Relaxed crystal structures

Li4ScPd3 (Immm), relaxed in r2SCAN:
{"group": "Immm", "cell": {"a": 3.351, "b": 4.33, "c": 16.702}, "sites": [["Li", "4i", 0, 0, 0.2527], ["Li", "4j", 0.5, 0, 0.3759], ["Sc", "2a", 0, 0, 0], ["Pd", "2c", 0.5, 0.5, 0], ["Pd", "4j", 0.5, 0, 0.1279]]}

Li4ScPd3 (P4mm), relaxed in r2SCAN:
{"group": "P4mm", "cell": {"a": 3.219, "c": 11.981}, "sites": [["Pd", "1a", 0, 0, 0], ["Sc", "1b", 0.5, 0.5, 0.1333], ["Pd", "1a", 0, 0, 0.2629], ["Li", "1b", 0.5, 0.5, 0.3852], ["Pd", "1a", 0, 0, 0.4991], ["Li", "1b", 0.5, 0.5, 0.5981], ["Li", "1a", 0, 0, 0.7419], ["Li", "1b", 0.5, 0.5, 0.8875]]}

Nd4Pd3Ga (Pmm2), relaxed in r2SCAN:
{"group": "Pmm2", "cell": {"a": 3.93, "b": 4.565, "c": 11.045}, "sites": [["Nd", "1a", 0, 0, 0], ["Nd", "1b", 0, 0.5, 0.2844], ["Nd", "1c", 0.5, 0, 0.5054], ["Nd", "1d", 0.5, 0.5, 0.7726], ["Pd", "1a", 0, 0, 0.7208], ["Pd", "1b", 0, 0.5, 0.556], ["Pd", "1c", 0.5, 0, 0.2188], ["Ga", "1d", 0.5, 0.5, 0.0638]]}

Tm4Pd3Ge (Pmm2), relaxed in r2SCAN:
{"group": "Pmm2", "cell": {"a": 3.804, "b": 4.284, "c": 10.519}, "sites": [["Tm", "1a", 0, 0, 0], ["Tm", "1b", 0, 0.5, 0.2785], ["Tm", "1c", 0.5, 0, 0.4976], ["Tm", "1d", 0.5, 0.5, 0.775], ["Pd", "1a", 0, 0, 0.725], ["Pd", "1b", 0, 0.5, 0.552], ["Pd", "1c", 0.5, 0, 0.2203], ["Ge", "1d", 0.5, 0.5, 0.0542]]}

LiPd3In4 (R-3m), relaxed in r2SCAN:
{"group": "R-3m", "cell": {"a": 4.628, "c": 22.735}, "sites": [["Li", "3a", 0, 0, 0], ["Pd", "3b", 0, 0, 0.5], ["Pd", "6c", 0, 0, 0.2548], ["In", "6c", 0, 0, 0.1269], ["In", "6c", 0, 0, 0.3768]]}

LiPd3In4 (Im-3m), relaxed in r2SCAN:
{"group": "Im-3m", "cell": {"a": 6.547}, "sites": [["Li", "2a", 0, 0, 0], ["Pd", "6b", 0, 0.5, 0.5], ["In", "8c", 0.25, 0.25, 0.25]]}

Pd3PtIn4 (Im-3m), relaxed in r2SCAN:
{"group": "Im-3m", "cell": {"a": 6.542}, "sites": [["Pt", "2a", 0, 0, 0], ["Pd", "6b", 0, 0.5, 0.5], ["In", "8c", 0.25, 0.25, 0.25]]}
